Relaxed point defects in SeTe3Cd4 (I-42m)

Each is one defect in a periodic cell, named by the atoms that it adds and removes. Nearby atoms may have rearranged, and its site needn't be the most stable one. Unless it was free, the lattice is the bulk crystal's, which may come from another functional.

I in place of one Te atom (Cd64ISe16Te47, charge +1), relaxed in r2SCAN:
128
Lattice="0 -12.9081 -12.8891 -12.9081 0 -12.8891 12.9081 0 -12.8891" pbc="T T T"
Cd -1.838 -11.073 -33.909
I -0.001 -12.904 -32.225
Cd -4.821 -11.222 -30.672
Cd -1.688 -8.092 -30.67
Cd 1.84 -11.066 -30.529
Te -3.239 -12.877 -29
Te -0.029 -9.672 -29.001
Cd -8.006 -11.371 -27.335
Cd -1.543 -11.363 -27.296
Cd 4.919 -11.356 -27.324
Cd -4.916 -7.995 -27.331
Cd 1.55 -7.988 -27.324
Cd -1.539 -4.905 -27.337
Se -6.456 -12.903 -25.779
Te -3.235 -9.675 -25.777
Te 3.223 -9.685 -25.78
Te 9.683 -9.688 -25.773
Se -0.007 -6.454 -25.78
Te 3.218 -3.22 -25.774
Cd -11.369 -11.365 -24.259
Cd -1.547 -1.541 -24.26
Cd -4.907 -11.372 -24.218
Cd 1.546 -11.361 -24.21
Cd 7.987 -11.36 -24.226
Cd -7.997 -7.994 -24.222
Cd -1.538 -8.003 -24.218
Cd 4.909 -7.996 -24.225
Cd -4.916 -4.914 -24.222
Cd 1.547 -4.92 -24.228
Te -9.675 -12.88 -22.56
Te -3.226 -12.906 -22.555
Te -12.883 -9.675 -22.558
Te -6.447 -9.675 -22.566
Te -0.002 -9.683 -22.556
Te 6.449 -9.684 -22.557
Te -3.235 -6.463 -22.565
Te 3.222 -6.456 -22.556
Te -0.031 -3.235 -22.56
Te -3.235 -0.027 -22.557
Cd 1.838 -1.841 -21.028
Cd -8.093 -11.222 -20.884
Cd -1.681 -11.228 -20.885
Cd 4.757 -11.221 -20.894
Cd -11.225 -8.091 -20.884
Cd -4.768 -8.143 -20.882
Cd 1.687 -8.15 -20.894
Cd 8.117 -8.119 -20.901
Cd -8.144 -4.767 -20.882
Cd -1.687 -4.819 -20.881
Cd 4.788 -4.789 -20.9
Cd -4.819 -1.687 -20.882
Se -9.658 -9.656 -19.361
Se -3.252 -3.251 -19.36
Te -6.435 -12.907 -19.336
Se -3.225 -9.684 -19.337
Se 3.224 -9.684 -19.334
Se 9.654 -9.657 -19.308
Te -6.455 -6.454 -19.344
Te -0.001 -6.477 -19.335
Te 6.454 -6.454 -19.327
Se 3.251 -3.25 -19.309
Cd -4.76 -11.22 -17.771
Cd 1.679 -11.228 -17.779
Cd -1.689 -8.15 -17.771
Cd -8.12 -8.117 -17.765
Cd 4.765 -8.142 -17.784
Cd -11.223 -4.759 -17.772
Cd -4.79 -4.79 -17.765
Cd 1.686 -4.818 -17.783
Cd 8.14 -4.765 -17.784
Cd -8.152 -1.689 -17.771
Cd 4.815 -1.684 -17.781
Cd -1.843 -1.841 -17.635
Te 3.224 -12.906 -16.115
Te -6.452 -9.683 -16.115
Te 0.002 -9.683 -16.115
Te 6.442 -9.675 -16.105
Te -3.225 -6.457 -16.114
Te 3.233 -6.464 -16.106
Te -9.685 -6.45 -16.114
Te 9.671 -6.444 -16.106
Te -6.458 -3.225 -16.114
Te 0.03 -3.237 -16.111
Te 6.461 -3.234 -16.105
Te 3.236 -0.026 -16.112
Cd -1.549 -11.36 -14.455
Cd -11.363 -1.547 -14.456
Cd -4.91 -7.999 -14.437
Cd 1.535 -8.003 -14.447
Cd -8.001 -4.908 -14.437
Cd -1.55 -4.919 -14.436
Cd 4.912 -4.913 -14.442
Cd -4.922 -1.551 -14.435
Cd 1.544 -1.541 -14.406
Cd 8.001 -1.536 -14.448
Te 3.229 -9.675 -12.892
Se -6.455 -6.453 -12.891
Se 0.004 -6.455 -12.89
Se 6.452 -6.454 -12.89
Te -3.222 -3.222 -12.894
Te 3.232 -3.233 -12.888
Te 9.672 -3.233 -12.894
Se -0.001 0 -12.874
Se 6.453 -0.004 -12.89
Cd -1.551 -7.989 -11.338
Cd -4.911 -4.91 -11.337
Cd 1.535 -4.905 -11.329
Cd -7.99 -1.549 -11.338
Cd -1.548 -1.546 -11.32
Cd 4.904 -1.536 -11.328
Te -3.226 -6.451 -9.667
Te 3.23 -6.445 -9.677
Te -6.451 -3.225 -9.667
Te 0.001 -3.225 -9.667
Te 6.443 -3.234 -9.675
Te 3.224 -0.002 -9.666
Cd -1.689 -4.758 -8.005
Cd -4.76 -1.686 -8.004
Cd 1.679 -1.68 -7.996
Te -0.004 -6.433 -6.446
Se -3.226 -3.224 -6.445
Se 3.223 -3.225 -6.447
Te -0.001 0 -6.446
Te 6.429 -0.002 -6.446
Cd -1.681 -1.68 -4.891
Te -0.003 -3.225 -3.226
Te -3.226 -0.002 -3.227
Se -0.002 0 -0.019

I in place of one Te atom (Cd24ISe6Te17, charge +1), relaxed in HSE06:
48
Lattice="3.227 -9.681 -6.4445 3.227 9.681 -6.4445 9.681 -3.227 6.4445" pbc="T T T"
Te 6.422 -3.233 -9.668
Cd 8.287 -1.838 -8.145
Cd 4.621 1.828 -8.135
Cd 4.769 -4.807 -7.998
Te 6.454 -6.466 -6.446
Se 9.699 -3.246 -6.424
I 6.454 0.001 -6.443
Cd 4.761 -8.148 -4.908
Cd 8.136 -4.802 -4.896
Cd 14.6 -4.761 -4.919
Cd 11.251 -1.676 -4.894
Cd 4.774 4.799 -4.899
Cd 8.285 1.836 -4.755
Cd 4.617 -1.833 -4.747
Te 6.458 -9.658 -3.223
Te 3.252 -6.45 -3.221
Te 9.677 -6.458 -3.221
Te 12.905 -3.257 -3.224
Te 6.482 -3.233 -3.225
Te 3.22 0.027 -3.223
Te 9.682 -0.024 -3.22
Te 6.426 3.232 -3.222
Te 9.669 6.452 -3.222
Cd 11.359 -11.371 -1.569
Cd 1.541 -1.549 -1.567
Cd 11.349 1.563 -1.562
Cd 8.012 4.895 -1.56
Cd 8.023 -8.006 -1.549
Cd 4.904 -4.883 -1.548
Cd 11.333 -4.911 -1.549
Cd 7.983 -1.532 -1.535
Cd 4.919 1.532 -1.538
Te 9.691 -9.689 -0.002
Se 12.891 -6.477 -0.02
Se 6.475 -6.432 -0.02
Te 3.227 -3.211 0
Te 9.671 -3.223 -0.004
Se 6.454 0.004 0.016
Se 12.887 0.02 0.018
Te 9.679 3.225 0.005
Cd 11.351 -8.011 1.562
Cd 8.007 -4.893 1.571
Cd 4.912 -1.541 1.564
Cd 11.332 -1.545 1.551
Cd 8.002 1.548 1.565
Te 9.683 -6.459 3.218
Te 9.674 -0.007 3.221
Se 9.683 -3.227 6.428
